Relaxed point defects in P2Te4O13 (P21/c)

Each is one defect in a periodic cell, named by the atoms that it adds and removes. Nearby atoms may have rearranged, and its site needn't be the most stable one. Unless it was free, the lattice is the bulk crystal's, which may come from another functional.

F in place of one O atom (FO103P16Te32, charge +1), loosely relaxed in r2SCAN+rVV10:
152
Lattice="0 -9.2901 0 -11.1981 0 0.0273 -0.9979 0 -19.9628" pbc="T T T"
O -2.174 -5.237 -19.918
O -2.178 -0.58 -19.925
O -4.091 -6.759 -19.554
O -4.074 -2.118 -19.542
P -3.097 -5.827 -18.822
Te -10.739 -5.715 -18.779
P -3.084 -1.173 -18.816
Te -10.745 -1.087 -18.73
Te -5.641 -7.902 -18.494
O -6.63 -6.261 -18.485
O -8.979 -5.041 -18.526
Te -5.624 -3.258 -18.495
O -6.61 -1.61 -18.491
O -8.98 -0.425 -18.499
O -3.8 -4.725 -18.047
O -3.801 -0.072 -18.048
O -2.172 -6.671 -17.923
O -2.145 -1.992 -17.915
O -11.434 -4.575 -17.357
O -11.409 -9.194 -17.304
O -10.029 -7.081 -17.309
O -10.091 -2.43 -17.26
O -6.928 -8.592 -17.094
O -6.952 -3.921 -17.109
Te -7.852 -5.557 -16.98
Te -7.821 -0.944 -16.968
O -4.711 -7.242 -16.934
O -4.713 -2.599 -16.93
P -10.498 -8.249 -16.41
P -10.58 -3.628 -16.394
Te -3.017 -7.837 -16.227
Te -3.02 -3.189 -16.193
O -9.294 -9.024 -15.893
O -9.355 -4.395 -15.904
O -11.338 -7.748 -15.255
O -2.921 -6.177 -15.302
O -11.492 -3.196 -15.285
O -2.953 -1.518 -15.288
O -4.156 -8.485 -14.67
O -4.149 -3.864 -14.667
O -6.759 -5.513 -14.59
O -6.773 -0.905 -14.607
O -8.893 -6.719 -14.072
O -8.951 -2.057 -14.007
Te -4.056 -5.54 -13.787
Te -4.112 -0.859 -13.792
P -7.662 -5.937 -13.487
P -7.709 -1.311 -13.511
Te -10.305 -7.789 -13.189
O -2.37 -4.955 -13.025
Te -10.435 -3.235 -12.986
O -2.401 -0.327 -12.985
O -11.328 -6.274 -12.878
O -11.4 -1.632 -12.805
O -8.204 -0.096 -12.674
O -8.226 -4.78 -12.638
O -6.865 -6.912 -12.535
O -6.878 -2.257 -12.533
O -4.961 -8.988 -12.04
O -4.918 -4.35 -12.029
O -3.277 -7.093 -11.858
O -3.246 -2.461 -11.883
O -9.333 -7.394 -11.461
Te -1.445 -5.6 -11.473
O -11.689 -3.948 -11.46
Te -1.605 -1.139 -11.453
F -0.578 -8.689 -11.398
O -9.332 -2.743 -11.398
P -4.017 -8.194 -11.123
Te -7.593 -8.08 -11.132
P -3.996 -3.56 -11.105
Te -7.578 -3.408 -11.124
O -3.056 -9.189 -10.404
O -2.988 -4.493 -10.392
O -4.912 -7.615 -9.993
O -4.89 -2.935 -10.017
O -7.339 -6.402 -9.919
O -7.324 -1.74 -9.923
O -9.197 -4.812 -9.543
O -9.182 -0.151 -9.546
Te -4.685 -5.899 -8.76
P -8.229 -5.774 -8.804
P -8.22 -1.117 -8.804
Te -4.683 -1.22 -8.737
O -2.919 -6.56 -8.523
O -0.548 -5.371 -8.455
O -2.92 -1.897 -8.519
Te -10.795 -8.357 -8.419
Te -10.786 -3.712 -8.434
O -0.543 -0.73 -8.436
O -8.965 -6.854 -8.035
O -8.952 -2.204 -8.046
O -7.26 -4.964 -7.932
O -7.251 -0.311 -7.93
O -5.385 -7.059 -7.376
O -5.38 -2.414 -7.377
O -4.041 -9.192 -7.281
O -4.045 -4.555 -7.299
O -0.901 -7.692 -7.069
O -0.91 -3.063 -7.08
O -9.824 -9 -6.896
Te -1.801 -6.049 -6.946
O -9.827 -4.351 -6.901
Te -1.796 -1.418 -6.934
P -4.532 -7.997 -6.404
P -4.531 -3.365 -6.416
Te -8.132 -8.384 -6.166
Te -8.133 -3.744 -6.171
O -3.306 -7.237 -5.913
O -3.304 -2.609 -5.917
O -5.453 -8.43 -5.309
O -8.04 -5.412 -5.271
O -5.45 -3.798 -5.318
O -8.029 -0.761 -5.27
O -0.67 -6.086 -4.658
O -9.25 -3.084 -4.655
O -0.667 -1.452 -4.651
O -9.251 -7.733 -4.648
O -2.81 -4.893 -4.041
O -2.809 -0.254 -4.042
Te -9.161 -1.412 -3.752
Te -9.162 -6.061 -3.745
P -1.581 -5.652 -3.552
P -1.58 -1.01 -3.549
Te -4.308 -8.361 -2.999
O -7.469 -6.666 -3.021
Te -4.309 -3.717 -3.003
O -7.471 -2.022 -3.02
O -5.194 -5.362 -2.855
O -5.196 -0.715 -2.854
O -2.066 -6.847 -2.678
O -2.067 -2.201 -2.668
O -0.725 -4.708 -2.59
O -0.723 -0.061 -2.591
O -10.037 -7.264 -1.995
O -10.039 -2.616 -2.011
O -8.363 -9.175 -1.883
O -8.361 -4.526 -1.887
O -5.554 -7.675 -1.487
Te -6.519 -6.02 -1.48
O -5.556 -3.029 -1.489
Te -6.521 -1.373 -1.481
O -3.176 -8.844 -1.433
O -3.178 -4.198 -1.431
Te -1.411 -8.171 -1.209
Te -1.414 -3.529 -1.208
P -9.08 -8.083 -1.113
P -9.081 -3.429 -1.128
O -8.1 -7.126 -0.387
O -8.112 -2.476 -0.387
O -9.976 -8.686 0.008
O -9.988 -4.039 -0.014

F in place of one O atom (FO103P16Te32, charge -1), loosely relaxed in r2SCAN+rVV10:
152
Lattice="0 -9.2901 0 -11.1981 0 0.0273 -0.9979 0 -19.9628" pbc="T T T"
O -2.196 -5.235 -19.91
O -2.191 -0.582 -19.877
O -4.081 -6.793 -19.536
O -4.069 -2.153 -19.524
P -3.095 -5.851 -18.795
Te -10.757 -5.766 -18.794
P -3.098 -1.203 -18.774
Te -10.751 -1.122 -18.792
Te -5.659 -7.914 -18.454
O -6.632 -6.266 -18.451
O -8.997 -5.102 -18.528
O -8.995 -0.451 -18.523
Te -5.639 -3.273 -18.443
O -6.613 -1.62 -18.438
O -3.819 -4.76 -18.029
O -3.841 -0.12 -18.017
O -2.147 -6.678 -17.924
O -2.157 -2.023 -17.885
O -11.462 -9.237 -17.412
O -11.466 -4.597 -17.419
O -10.134 -7.093 -17.288
O -10.139 -2.447 -17.303
O -6.998 -8.586 -17.089
O -6.992 -3.935 -17.089
O -4.737 -7.268 -16.902
Te -7.884 -5.576 -16.942
O -4.721 -2.627 -16.883
Te -7.872 -0.946 -16.941
P -10.621 -8.299 -16.441
P -10.627 -3.652 -16.446
Te -3.062 -7.886 -16.126
Te -3.041 -3.237 -16.112
O -9.393 -4.402 -15.955
O -9.401 -9.056 -15.927
O -11.555 -7.891 -15.335
O -2.974 -6.203 -15.261
O -11.553 -3.253 -15.346
O -2.931 -1.589 -15.184
O -6.766 -0.883 -14.656
O -4.178 -8.535 -14.64
O -6.72 -5.506 -14.622
O -4.203 -3.906 -14.635
O -8.945 -6.59 -14.114
O -8.853 -2.175 -14.084
Te -4.102 -5.56 -13.707
P -7.695 -5.94 -13.563
P -7.683 -1.354 -13.569
Te -4.028 -0.887 -13.636
Te -10.476 -8.019 -13.123
O -2.397 -4.993 -13.007
Te -10.39 -3.383 -13.013
O -11.304 -1.757 -13.019
O -2.332 -0.118 -13.032
O -11.509 -6.485 -12.86
O -8.234 -0.181 -12.7
O -6.914 -6.959 -12.618
O -8.13 -4.756 -12.645
O -6.806 -2.25 -12.571
O -5.035 -8.922 -11.995
O -4.9 -4.331 -12.006
O -3.203 -2.414 -12.044
O -3.31 -7.096 -11.71
Te -1.046 -0.632 -11.674
O -9.418 -7.501 -11.487
O -11.567 -4.05 -11.521
O -9.284 -2.778 -11.463
Te -1.472 -5.628 -11.439
Te -7.635 -8.102 -11.219
Te -7.51 -3.408 -11.178
P -3.916 -3.445 -11.2
P -4.1 -8.191 -11.011
F -0.949 -8.065 -10.393
O -2.944 -4.357 -10.416
O -3.255 -9.263 -10.292
O -4.828 -2.777 -10.125
O -7.406 -6.368 -10.043
O -5.014 -7.564 -9.918
O -7.338 -1.723 -9.949
O -9.272 -0.224 -9.59
O -9.235 -4.828 -9.52
P -8.203 -5.772 -8.852
P -8.265 -1.127 -8.85
Te -4.591 -1.145 -8.85
Te -4.718 -5.832 -8.736
O -2.944 -6.486 -8.515
Te -10.776 -3.718 -8.451
O -2.885 -1.9 -8.496
Te -10.815 -8.324 -8.383
O -0.537 -5.381 -8.44
O -0.522 -0.713 -8.381
O -8.949 -2.233 -8.061
O -8.838 -6.858 -8.016
O -7.198 -4.932 -8.038
O -7.343 -0.276 -7.962
O -5.338 -2.365 -7.415
O -3.95 -9.1 -7.309
O -5.379 -7.004 -7.328
O -4.063 -4.527 -7.263
O -0.971 -7.685 -7.059
O -0.889 -3.056 -7.071
Te -1.819 -6.008 -6.946
O -9.808 -4.357 -6.911
Te -1.786 -1.41 -6.937
O -9.818 -8.993 -6.849
P -4.485 -7.962 -6.406
P -4.548 -3.293 -6.425
Te -8.102 -8.403 -6.227
Te -8.108 -3.738 -6.211
O -3.302 -7.155 -5.877
O -3.304 -2.588 -5.889
O -5.375 -8.453 -5.304
O -7.989 -5.406 -5.308
O -5.47 -3.722 -5.314
O -7.976 -0.777 -5.289
O -9.217 -7.732 -4.665
O -9.209 -3.086 -4.68
O -0.631 -6.087 -4.616
O -0.602 -1.455 -4.586
O -2.773 -4.892 -4.025
O -2.751 -0.242 -4.028
Te -9.128 -6.063 -3.791
Te -9.119 -1.406 -3.792
P -1.549 -5.654 -3.52
P -1.536 -1.01 -3.51
Te -4.276 -8.367 -3.02
O -7.434 -6.665 -3.047
Te -4.283 -3.716 -3.025
O -7.437 -2.029 -3.038
O -5.173 -5.358 -2.877
O -5.164 -0.721 -2.864
O -2.047 -6.843 -2.645
O -0.707 -4.702 -2.555
O -2.057 -2.193 -2.64
O -0.7 -0.062 -2.534
O -9.998 -7.252 -2.029
O -10.004 -2.62 -2.032
O -8.333 -9.18 -1.926
O -8.33 -4.537 -1.909
O -5.533 -7.681 -1.512
Te -6.499 -6.03 -1.5
O -5.534 -3.036 -1.506
Te -6.499 -1.387 -1.496
O -3.169 -8.855 -1.426
O -3.174 -4.202 -1.433
Te -1.417 -8.18 -1.157
P -9.056 -8.091 -1.156
Te -1.417 -3.535 -1.169
P -9.06 -3.447 -1.151
O -8.07 -7.157 -0.411
O -8.083 -2.503 -0.403
O -9.968 -8.708 -0.056
O -9.972 -4.064 -0.049

F in place of one O atom (FO103P16Te32, charge -3), loosely relaxed in r2SCAN+rVV10:
152
Lattice="0 -9.2901 0 -11.1981 0 0.0273 -0.9979 0 -19.9628" pbc="T T T"
O -2.184 -0.578 -19.862
O -3.895 -6.877 -19.584
O -4.038 -2.191 -19.545
P -2.939 -5.876 -18.862
Te -10.801 -5.802 -18.771
P -3.083 -1.238 -18.767
Te -10.731 -1.131 -18.793
O -6.612 -6.253 -18.483
O -9.006 -5.132 -18.531
Te -5.641 -3.291 -18.48
O -8.976 -0.455 -18.54
Te -5.592 -7.9 -18.423
O -6.57 -1.626 -18.444
O -1.877 -6.625 -18.077
O -3.706 -4.804 -18.122
O -3.853 -0.193 -18.004
O -2.132 -2.08 -17.91
O -11.455 -9.257 -17.429
O -11.452 -4.597 -17.415
O -10.138 -7.106 -17.322
O -10.123 -2.445 -17.306
O -6.999 -8.563 -17.116
O -7.019 -3.922 -17.139
O -4.636 -7.179 -16.987
Te -7.88 -5.584 -16.981
O -4.704 -2.741 -16.899
Te -7.874 -0.919 -16.932
P -10.64 -8.301 -16.446
P -10.607 -3.653 -16.447
Te -3.024 -3.362 -16.135
O -9.399 -9.047 -15.953
O -9.372 -4.395 -15.962
Te -3.112 -8.068 -15.887
O -11.582 -7.883 -15.378
O -11.554 -3.263 -15.366
O -4.758 -8.923 -15.235
O -2.927 -1.709 -15.244
O -3.096 -6.335 -15.112
O -6.859 -0.924 -14.657
O -6.629 -5.459 -14.57
O -4.171 -3.964 -14.624
O -8.876 -6.569 -14.143
O -8.964 -2.113 -14.019
O -2.698 -8.839 -13.92
Te -4.094 -0.825 -13.852
P -7.668 -5.912 -13.575
Te -4.15 -5.562 -13.601
P -7.758 -1.339 -13.534
Te -10.464 -3.386 -12.952
O -11.488 -1.838 -13.023
Te -10.536 -8.164 -12.941
O -2.42 -5.026 -12.908
O -11.54 -6.567 -12.724
O -8.217 -0.134 -12.663
O -6.878 -6.9 -12.58
O -8.115 -4.722 -12.649
O -6.855 -2.235 -12.568
O -5.029 -8.873 -12.03
O -4.971 -4.256 -11.978
O -3.16 -2.432 -11.934
O -3.194 -7.199 -11.676
Te -0.845 -0.601 -11.493
O -9.381 -7.434 -11.439
Te -1.475 -5.703 -11.355
O -11.571 -4.106 -11.446
O -9.321 -2.779 -11.426
Te -7.601 -8.034 -11.194
Te -7.54 -3.405 -11.187
P -3.955 -3.411 -11.144
P -4.117 -8.195 -11.002
O -3.118 -4.433 -10.311
O -3.4 -9.272 -10.161
F -0.971 -8.033 -10.237
O -4.882 -2.722 -10.081
O -5.037 -7.425 -10
O -7.4 -6.298 -9.996
O -7.352 -1.674 -9.942
O -9.283 -4.828 -9.487
O -9.24 -0.16 -9.493
Te -4.678 -5.757 -8.762
P -8.229 -5.739 -8.812
P -8.241 -1.106 -8.81
Te -4.639 -1.106 -8.821
O -2.944 -6.49 -8.5
O -2.929 -1.869 -8.454
O -0.547 -5.354 -8.418
Te -10.805 -3.687 -8.437
Te -10.802 -8.326 -8.348
O -0.506 -0.713 -8.285
O -8.828 -6.843 -7.978
O -7.263 -4.864 -7.987
O -8.93 -2.224 -8.04
O -7.316 -0.286 -7.889
O -5.372 -6.968 -7.352
O -3.958 -9.066 -7.267
O -5.359 -2.39 -7.343
O -4.011 -4.506 -7.241
O -0.939 -3.049 -7.055
O -0.987 -7.674 -7.031
Te -1.828 -5.999 -6.925
O -9.829 -4.318 -6.887
Te -1.828 -1.392 -6.897
O -9.803 -8.983 -6.791
P -4.504 -7.907 -6.406
P -4.543 -3.302 -6.387
Te -8.075 -8.395 -6.197
Te -8.103 -3.723 -6.221
O -3.322 -7.107 -5.853
O -3.319 -2.577 -5.825
O -5.403 -8.378 -5.296
O -8.004 -5.397 -5.31
O -5.439 -3.793 -5.274
O -7.938 -0.758 -5.242
O -9.211 -3.078 -4.666
O -9.199 -7.722 -4.633
O -0.621 -6.101 -4.609
O -0.594 -1.442 -4.59
O -2.76 -4.892 -4.043
O -2.731 -0.21 -4.047
Te -9.113 -6.051 -3.772
Te -9.112 -1.408 -3.77
P -1.534 -5.643 -3.518
P -1.528 -0.992 -3.513
Te -4.25 -8.353 -3.031
O -7.404 -6.636 -3.047
Te -4.257 -3.723 -3.049
O -7.419 -2.041 -3.029
O -5.136 -5.367 -2.857
O -5.147 -0.709 -2.887
O -2.071 -2.174 -2.663
O -2.032 -6.808 -2.619
O -0.688 -4.651 -2.605
O -0.698 -0.06 -2.531
O -8.315 -9.191 -1.951
O -9.947 -7.234 -2.022
O -9.965 -2.6 -2.025
O -8.336 -4.552 -1.869
O -5.509 -7.682 -1.522
Te -6.476 -6.033 -1.474
O -3.152 -4.204 -1.453
O -5.508 -3.03 -1.508
Te -6.47 -1.384 -1.493
O -3.153 -8.863 -1.438
P -9.016 -8.098 -1.164
Te -1.403 -3.52 -1.18
Te -1.413 -8.173 -1.125
P -9.049 -3.442 -1.122
O -7.993 -7.203 -0.428
O -8.042 -2.503 -0.403
O -9.93 -8.708 -0.067
O -1.135 -5.222 -0.079
O -9.968 -4.003 -0.014

F in place of one O atom (FO103P16Te32, charge -2, atomic moments summing to 0.7 μB), loosely relaxed in r2SCAN+rVV10:
152
Lattice="0 -9.2901 0 -11.1981 0 0.0273 -0.9979 0 -19.9628" pbc="T T T"
O -2.186 -5.241 -19.945
O -2.2 -0.572 -19.879
O -4.05 -6.823 -19.57
O -4.069 -2.158 -19.541
P -3.073 -5.869 -18.82
Te -10.761 -5.785 -18.8
P -3.1 -1.213 -18.78
Te -10.749 -1.121 -18.799
Te -5.665 -7.925 -18.477
O -6.644 -6.279 -18.481
O -9.002 -5.111 -18.543
Te -5.65 -3.282 -18.467
O -8.998 -0.452 -18.542
O -6.608 -1.625 -18.444
O -3.816 -4.779 -18.076
O -2.111 -6.682 -17.964
O -3.852 -0.145 -18.012
O -2.149 -2.046 -17.917
O -11.471 -9.244 -17.432
O -11.468 -4.616 -17.434
O -10.126 -7.107 -17.324
O -10.156 -2.456 -17.322
O -7.003 -8.589 -17.109
O -7.007 -3.945 -17.12
O -4.732 -7.244 -16.956
Te -7.896 -5.587 -16.957
O -4.727 -2.67 -16.902
Te -7.888 -0.944 -16.934
P -10.636 -8.299 -16.457
P -10.633 -3.664 -16.464
Te -3.114 -7.924 -16.092
Te -3.039 -3.271 -16.13
O -9.39 -4.403 -15.978
O -9.412 -9.057 -15.948
O -11.574 -7.875 -15.378
O -11.564 -3.279 -15.368
O -2.931 -1.616 -15.252
O -3.007 -6.235 -15.234
O -4.342 -8.585 -14.762
O -6.844 -0.877 -14.715
O -6.674 -5.485 -14.631
O -4.171 -3.918 -14.622
O -8.904 -6.576 -14.142
O -8.92 -2.135 -14.074
Te -4.112 -5.566 -13.682
Te -3.954 -0.883 -13.652
P -7.672 -5.923 -13.591
P -7.724 -1.335 -13.592
O -2.378 -0.053 -13.175
Te -10.495 -8.088 -13.058
O -2.398 -5.028 -12.97
Te -10.424 -3.409 -13.001
O -11.433 -1.845 -13.029
O -11.525 -6.54 -12.798
O -8.104 -4.73 -12.673
O -8.221 -0.151 -12.705
O -6.88 -6.92 -12.622
O -6.826 -2.232 -12.617
O -4.929 -4.306 -12.001
O -3.174 -2.435 -12.003
O -5.079 -8.904 -11.947
O -3.288 -7.135 -11.675
O -9.39 -7.468 -11.492
O -11.558 -4.105 -11.49
O -9.301 -2.778 -11.467
Te -0.805 -0.664 -11.507
Te -1.478 -5.683 -11.399
Te -7.601 -8.065 -11.237
Te -7.515 -3.387 -11.222
P -3.928 -3.44 -11.183
P -4.123 -8.196 -10.977
O -3.012 -4.402 -10.381
F -0.923 -8.067 -10.313
O -3.341 -9.264 -10.183
O -4.84 -2.754 -10.113
O -7.399 -6.321 -10.04
O -7.341 -1.686 -9.973
O -5.032 -7.489 -9.913
O -9.266 -4.836 -9.508
O -9.249 -0.183 -9.54
P -8.209 -5.755 -8.846
P -8.242 -1.116 -8.845
Te -4.6 -1.117 -8.849
Te -4.692 -5.804 -8.734
O -2.933 -6.491 -8.499
Te -10.783 -3.707 -8.456
O -2.898 -1.889 -8.473
Te -10.793 -8.317 -8.354
O -0.541 -5.368 -8.429
O -0.508 -0.701 -8.34
O -8.925 -2.237 -8.074
O -8.81 -6.858 -8.006
O -7.231 -4.892 -8.022
O -7.319 -0.289 -7.931
O -5.329 -2.383 -7.378
O -3.945 -9.077 -7.289
O -5.37 -6.975 -7.317
O -4.02 -4.523 -7.232
O -0.894 -3.047 -7.063
O -0.962 -7.675 -7.031
Te -1.815 -6.002 -6.932
O -9.808 -4.339 -6.91
Te -1.796 -1.403 -6.921
O -9.794 -8.995 -6.82
P -4.482 -7.935 -6.399
P -4.529 -3.295 -6.401
Te -8.07 -8.404 -6.218
Te -8.097 -3.73 -6.229
O -3.299 -7.136 -5.852
O -3.294 -2.578 -5.852
O -5.376 -8.423 -5.294
O -7.989 -5.397 -5.315
O -5.434 -3.75 -5.28
O -7.947 -0.77 -5.266
O -9.201 -7.727 -4.663
O -9.212 -3.078 -4.688
O -0.62 -6.088 -4.603
O -0.6 -1.452 -4.577
O -2.764 -4.887 -4.03
O -2.749 -0.237 -4.029
Te -9.122 -6.058 -3.796
Te -9.118 -1.407 -3.793
P -1.544 -5.649 -3.514
P -1.536 -1.005 -3.503
O -7.424 -6.655 -3.051
Te -4.271 -8.367 -3.027
Te -4.274 -3.716 -3.042
O -7.437 -2.035 -3.034
O -5.16 -5.361 -2.876
O -5.166 -0.718 -2.871
O -2.049 -6.832 -2.639
O -0.703 -4.689 -2.559
O -2.06 -2.186 -2.636
O -0.704 -0.056 -2.53
O -9.988 -7.245 -2.042
O -9.995 -2.612 -2.034
O -8.333 -9.183 -1.933
O -8.335 -4.542 -1.916
O -5.531 -7.679 -1.518
Te -6.49 -6.025 -1.497
O -5.533 -3.038 -1.516
Te -6.495 -1.391 -1.491
O -3.171 -8.862 -1.432
O -3.174 -4.208 -1.438
P -9.055 -8.091 -1.167
P -9.06 -3.451 -1.154
Te -1.424 -3.539 -1.162
Te -1.427 -8.176 -1.148
O -8.063 -7.163 -0.422
O -8.072 -2.515 -0.41
O -9.973 -8.703 -0.072
O -9.974 -4.061 -0.055

F in place of one O atom (FO103P16Te32, atomic moments summing to 0.7 μB), loosely relaxed in r2SCAN+rVV10:
152
Lattice="0 -9.2901 0 -11.1981 0 0.0273 -0.9979 0 -19.9628" pbc="T T T"
O -2.195 -5.239 -19.923
O -2.19 -0.594 -19.912
O -4.082 -6.793 -19.541
O -4.076 -2.148 -19.535
P -3.097 -5.845 -18.812
Te -10.753 -5.74 -18.759
P -3.09 -1.204 -18.801
Te -10.754 -1.099 -18.738
Te -5.647 -7.915 -18.456
O -8.988 -5.072 -18.512
Te -5.646 -3.259 -18.459
O -8.989 -0.437 -18.497
O -6.617 -6.261 -18.441
O -6.615 -1.609 -18.442
O -3.816 -4.755 -18.039
O -3.815 -0.11 -18.035
O -2.146 -6.672 -17.932
O -2.146 -2.023 -17.91
O -11.446 -4.579 -17.36
O -11.439 -9.213 -17.343
O -10.075 -7.084 -17.295
O -10.1 -2.438 -17.269
O -6.965 -8.578 -17.073
O -6.976 -3.926 -17.084
O -4.7 -7.278 -16.907
Te -7.867 -5.568 -16.949
O -4.711 -2.616 -16.905
Te -7.862 -0.927 -16.928
P -10.572 -8.258 -16.402
P -10.598 -3.628 -16.394
Te -2.998 -7.887 -16.194
Te -3.031 -3.241 -16.159
O -9.354 -9.023 -15.895
O -9.374 -4.39 -15.896
O -11.473 -7.787 -15.302
O -2.908 -6.21 -15.299
O -11.521 -3.187 -15.302
O -2.928 -1.594 -15.227
O -4.201 -3.937 -14.682
O -4.086 -8.511 -14.643
O -6.713 -5.515 -14.619
O -6.775 -0.852 -14.614
O -8.852 -6.696 -14.035
O -8.918 -2.024 -13.995
Te -4.064 -5.607 -13.791
Te -4.077 -0.899 -13.728
P -7.622 -5.923 -13.508
P -7.682 -1.275 -13.502
O -2.394 -4.957 -13.056
Te -10.349 -7.701 -13.021
Te -10.402 -3.202 -12.978
O -11.201 -6.035 -12.899
O -2.387 -0.356 -12.93
O -11.275 -1.547 -12.759
O -8.142 -4.743 -12.656
O -6.791 -6.885 -12.552
O -8.157 -0.076 -12.632
O -6.835 -2.235 -12.544
O -4.979 -8.967 -12.022
O -5.033 -4.483 -11.971
O -3.486 -2.493 -12.011
O -3.231 -7.131 -11.829
F -11.632 -8.08 -11.459
Te -1.427 -5.522 -11.502
O -11.698 -3.852 -11.489
O -9.228 -7.322 -11.426
O -9.285 -2.758 -11.396
Te -1.506 -1.171 -11.402
Te -7.494 -8.046 -11.157
P -4.093 -3.586 -11.157
P -4.009 -8.202 -11.098
Te -7.521 -3.407 -11.146
O -3.013 -4.447 -10.449
O -3.134 -9.23 -10.334
O -4.93 -7.569 -10.009
O -4.943 -2.968 -10.012
O -7.284 -6.346 -9.915
O -7.318 -1.707 -9.934
O -9.231 -0.185 -9.552
O -9.208 -4.827 -9.539
Te -4.693 -5.877 -8.78
P -8.218 -5.771 -8.812
Te -4.669 -1.229 -8.791
P -8.236 -1.121 -8.822
Te -10.796 -8.378 -8.453
O -2.924 -6.533 -8.543
O -0.549 -5.368 -8.469
O -2.924 -1.931 -8.518
Te -10.778 -3.715 -8.444
O -0.549 -0.748 -8.437
O -8.933 -6.881 -8.065
O -8.938 -2.23 -8.059
O -7.281 -4.949 -7.911
O -7.298 -0.292 -7.931
O -5.384 -7.05 -7.394
O -5.371 -2.401 -7.38
O -4.025 -9.18 -7.322
O -4.046 -4.55 -7.291
O -0.919 -7.699 -7.104
O -0.906 -3.066 -7.082
Te -1.804 -6.053 -6.968
O -9.841 -8.996 -6.906
O -9.83 -4.357 -6.904
Te -1.806 -1.427 -6.943
P -4.526 -7.999 -6.436
P -4.534 -3.353 -6.42
Te -8.138 -8.396 -6.193
Te -8.13 -3.752 -6.182
O -3.307 -7.231 -5.935
O -3.304 -2.604 -5.908
O -5.439 -8.445 -5.339
O -8.043 -5.418 -5.277
O -5.449 -3.788 -5.315
O -8.047 -0.774 -5.288
O -9.259 -7.741 -4.658
O -9.259 -3.094 -4.657
O -0.661 -6.103 -4.643
O -0.659 -1.456 -4.641
O -2.806 -4.909 -4.044
O -2.799 -0.255 -4.045
Te -9.169 -6.074 -3.757
Te -9.168 -1.424 -3.76
P -1.579 -5.666 -3.545
P -1.577 -1.018 -3.543
Te -4.308 -8.373 -3.012
O -7.471 -6.678 -3.031
Te -4.31 -3.729 -3.017
O -7.47 -2.027 -3.035
O -5.199 -5.372 -2.87
O -5.196 -0.726 -2.869
O -2.07 -6.856 -2.667
O -2.074 -2.209 -2.67
O -0.73 -4.715 -2.582
O -0.727 -0.073 -2.576
O -10.031 -7.272 -2.002
O -10.029 -2.623 -2.01
O -8.366 -9.192 -1.888
O -8.364 -4.545 -1.892
O -5.555 -7.688 -1.505
Te -6.523 -6.036 -1.49
O -5.56 -3.044 -1.507
Te -6.525 -1.391 -1.489
O -3.184 -8.858 -1.439
O -3.187 -4.211 -1.439
Te -1.423 -8.187 -1.192
Te -1.427 -3.542 -1.196
P -9.078 -8.095 -1.12
P -9.078 -3.446 -1.128
O -8.089 -7.148 -0.396
O -8.09 -2.502 -0.399
O -9.98 -8.694 -0.003
O -9.983 -4.046 -0.012
